Relaxed surfaces of Sc4Sb3 (I-43d)

Miller indices refer to the conventional cell with roughly a = 8.7 Å. A slab's termination, or an adsorbate's site, needn't be the most stable one. Unless it was free, the lattice is the bulk crystal's, which may come from another functional.

A (100) slab with H added as an adsorbate (1 H, 24 Sb and 32 Sc atoms), relaxed in RPBE with the first 34 atoms held:
57
Lattice="8.7859 0 0 0 17.5718 0 0 0 23.6859" pbc="T T F"
Sb 1.028 2.474 6.703
Sb 3.365 6.312 6.703
Sb 1.016 11.268 6.691
Sb 3.377 15.09 6.691
Sc 2.202 8.797 7.185
Sc 2.191 17.56 7.185
Sc 3.69 3.62 7.616
Sc 0.703 5.166 7.616
Sc 3.688 12.397 7.612
Sc 0.705 13.96 7.612
Sb 6.589 4.393 7.982
Sb 6.589 13.179 8
Sc 7.352 1.63 8.406
Sc 5.827 7.156 8.406
Sc 7.345 10.416 8.403
Sc 5.834 15.941 8.403
Sb 4.393 1.098 9.057
Sb 0 7.688 9.057
Sb 4.393 9.884 9.057
Sb 0 16.474 9.057
Sc 1.536 1.536 9.718
Sc 2.857 7.25 9.718
Sc 1.536 10.322 9.718
Sc 2.857 16.036 9.718
Sb 2.196 4.393 10.156
Sb 2.196 13.179 10.156
Sc 5.054 3.732 10.593
Sc 8.125 5.054 10.593
Sc 5.054 12.518 10.593
Sc 8.125 13.84 10.593
Sb 7.688 2.196 11.254
Sb 5.491 6.589 11.254
Sb 7.688 10.982 11.254
Sb 5.491 15.375 11.254
Sc 5.122 9.448 11.905
Sc 8.037 16.995 11.884
Sc 4.932 0.691 12.126
Sc 8.21 8.046 12.121
Sb 2.246 8.775 12.329
Sb 2.124 17.492 12.482
Sc 1.638 11.583 12.647
Sc 1.582 2.834 12.69
Sc 2.838 14.628 12.686
Sc 2.827 5.977 12.857
Sb 4.33 3.474 13.652
Sb 0.009 5.211 13.683
Sb 4.314 12.191 13.79
Sc 7.093 2.742 13.933
Sc 7.093 11.477 13.932
Sb 0.196 13.783 13.948
Sc 6.218 14.726 13.861
Sc 5.919 6.072 13.979
H 3.959 6.87 14.45
Sc 3.926 9.026 14.642
Sb 6.768 8.749 14.694
Sc 0.499 16.552 14.669
Sb 6.602 17.519 14.663

A (100) slab with H added as an adsorbate (1 H, 24 Sb and 32 Sc atoms), relaxed in RPBE with the first 34 atoms held:
57
Lattice="8.7859 0 0 0 17.5718 0 0 0 23.6859" pbc="T T F"
Sb 1.028 2.474 6.703
Sb 3.365 6.312 6.703
Sb 1.016 11.268 6.691
Sb 3.377 15.09 6.691
Sc 2.202 8.797 7.185
Sc 2.191 17.56 7.185
Sc 3.69 3.62 7.616
Sc 0.703 5.166 7.616
Sc 3.688 12.397 7.612
Sc 0.705 13.96 7.612
Sb 6.589 4.393 7.982
Sb 6.589 13.179 8
Sc 7.352 1.63 8.406
Sc 5.827 7.156 8.406
Sc 7.345 10.416 8.403
Sc 5.834 15.941 8.403
Sb 4.393 1.098 9.057
Sb 0 7.688 9.057
Sb 4.393 9.884 9.057
Sb 0 16.474 9.057
Sc 1.536 1.536 9.718
Sc 2.857 7.25 9.718
Sc 1.536 10.322 9.718
Sc 2.857 16.036 9.718
Sb 2.196 4.393 10.156
Sb 2.196 13.179 10.156
Sc 5.054 3.732 10.593
Sc 8.125 5.054 10.593
Sc 5.054 12.518 10.593
Sc 8.125 13.84 10.593
Sb 7.688 2.196 11.254
Sb 5.491 6.589 11.254
Sb 7.688 10.982 11.254
Sb 5.491 15.375 11.254
Sc 5.085 9.416 11.929
Sc 8.035 16.971 11.904
Sc 4.972 0.724 12.107
Sc 8.195 8.075 12.116
Sb 2.229 8.764 12.395
Sb 2.136 17.512 12.413
Sc 1.56 11.595 12.643
Sc 1.616 2.832 12.69
Sc 2.813 5.934 12.745
Sc 2.879 14.662 12.785
Sb 4.345 3.526 13.682
Sb 0.056 5.213 13.685
Sb 4.288 12.09 13.698
Sc 7.109 2.754 13.927
Sc 6.05 6.048 13.942
Sc 7.072 11.496 13.927
Sb 0.092 13.876 13.861
Sc 5.995 14.791 13.943
H 4.068 15.142 14.296
Sb 6.676 8.762 14.712
Sc 3.862 9.345 14.703
Sc 0.601 16.589 14.664
Sb 6.707 17.558 14.681

A (100) slab with H added as an adsorbate (1 H, 24 Sb and 32 Sc atoms), relaxed in RPBE with the first 34 atoms held:
57
Lattice="8.7859 0 0 0 17.5718 0 0 0 23.6859" pbc="T T F"
Sb 1.028 2.474 6.703
Sb 3.365 6.312 6.703
Sb 1.016 11.268 6.691
Sb 3.377 15.09 6.691
Sc 2.202 8.797 7.185
Sc 2.191 17.56 7.185
Sc 3.69 3.62 7.616
Sc 0.703 5.166 7.616
Sc 3.688 12.397 7.612
Sc 0.705 13.96 7.612
Sb 6.589 4.393 7.982
Sb 6.589 13.179 8
Sc 7.352 1.63 8.406
Sc 5.827 7.156 8.406
Sc 7.345 10.416 8.403
Sc 5.834 15.941 8.403
Sb 4.393 1.098 9.057
Sb 0 7.688 9.057
Sb 4.393 9.884 9.057
Sb 0 16.474 9.057
Sc 1.536 1.536 9.718
Sc 2.857 7.25 9.718
Sc 1.536 10.322 9.718
Sc 2.857 16.036 9.718
Sb 2.196 4.393 10.156
Sb 2.196 13.179 10.156
Sc 5.054 3.732 10.593
Sc 8.125 5.054 10.593
Sc 5.054 12.518 10.593
Sc 8.125 13.84 10.593
Sb 7.688 2.196 11.254
Sb 5.491 6.589 11.254
Sb 7.688 10.982 11.254
Sb 5.491 15.375 11.254
Sc 5.086 9.408 11.926
Sc 8.043 16.99 11.893
Sc 4.94 0.697 12.127
Sc 8.21 8.086 12.123
Sb 2.252 8.772 12.535
Sb 2.125 17.514 12.485
Sc 1.637 11.602 12.631
Sc 1.608 2.822 12.686
Sc 2.782 5.907 12.687
Sc 2.81 14.679 12.667
Sb 4.336 3.527 13.672
Sb 0.067 5.202 13.679
Sb 4.328 12.389 13.781
Sc 7.1 2.738 13.928
Sc 6.098 5.977 13.913
Sc 7.083 11.475 13.934
Sb 0.175 13.811 13.901
Sc 6.216 14.788 13.874
Sb 6.536 8.74 14.653
Sc 0.501 16.568 14.683
Sb 6.605 17.548 14.68
Sc 3.796 9.693 14.938
H 3.077 9.53 16.626

A (100) slab (24 Sb and 32 Sc atoms), relaxed in RPBE with the first 34 atoms held:
56
Lattice="8.7859 0 0 0 17.5718 0 0 0 23.6859" pbc="T T F"
Sb 1.028 2.474 6.703
Sb 3.365 6.312 6.703
Sb 1.016 11.268 6.691
Sb 3.377 15.09 6.691
Sc 2.202 8.797 7.185
Sc 2.191 17.56 7.185
Sc 3.69 3.62 7.616
Sc 0.703 5.166 7.616
Sc 3.688 12.397 7.612
Sc 0.705 13.96 7.612
Sb 6.589 4.393 7.982
Sb 6.589 13.179 8
Sc 7.352 1.63 8.406
Sc 5.827 7.156 8.406
Sc 7.345 10.416 8.403
Sc 5.834 15.941 8.403
Sb 4.393 1.098 9.057
Sb 0 7.688 9.057
Sb 4.393 9.884 9.057
Sb 0 16.474 9.057
Sc 1.536 1.536 9.718
Sc 2.857 7.25 9.718
Sc 1.536 10.322 9.718
Sc 2.857 16.036 9.718
Sb 2.196 4.393 10.156
Sb 2.196 13.179 10.156
Sc 5.054 3.732 10.593
Sc 8.125 5.054 10.593
Sc 5.054 12.518 10.593
Sc 8.125 13.84 10.593
Sb 7.688 2.196 11.254
Sb 5.491 6.589 11.254
Sb 7.688 10.982 11.254
Sb 5.491 15.375 11.254
Sc 5.134 9.369 11.899
Sc 8.047 16.982 11.898
Sc 4.949 0.708 12.124
Sc 8.232 8.082 12.124
Sb 2.268 8.808 12.483
Sb 2.126 17.557 12.486
Sc 1.602 2.855 12.69
Sc 2.792 5.939 12.691
Sc 1.618 11.637 12.656
Sc 2.769 14.724 12.652
Sb 4.33 3.557 13.685
Sb 0.064 5.236 13.682
Sc 7.095 2.776 13.918
Sc 6.084 6.017 13.919
Sc 7.005 11.519 13.897
Sb 4.261 12.517 13.896
Sb 0.128 13.846 13.893
Sc 6.173 14.842 13.898
Sb 6.614 0.018 14.687
Sb 6.576 8.77 14.694
Sc 3.895 9.76 14.679
Sc 0.508 16.597 14.683
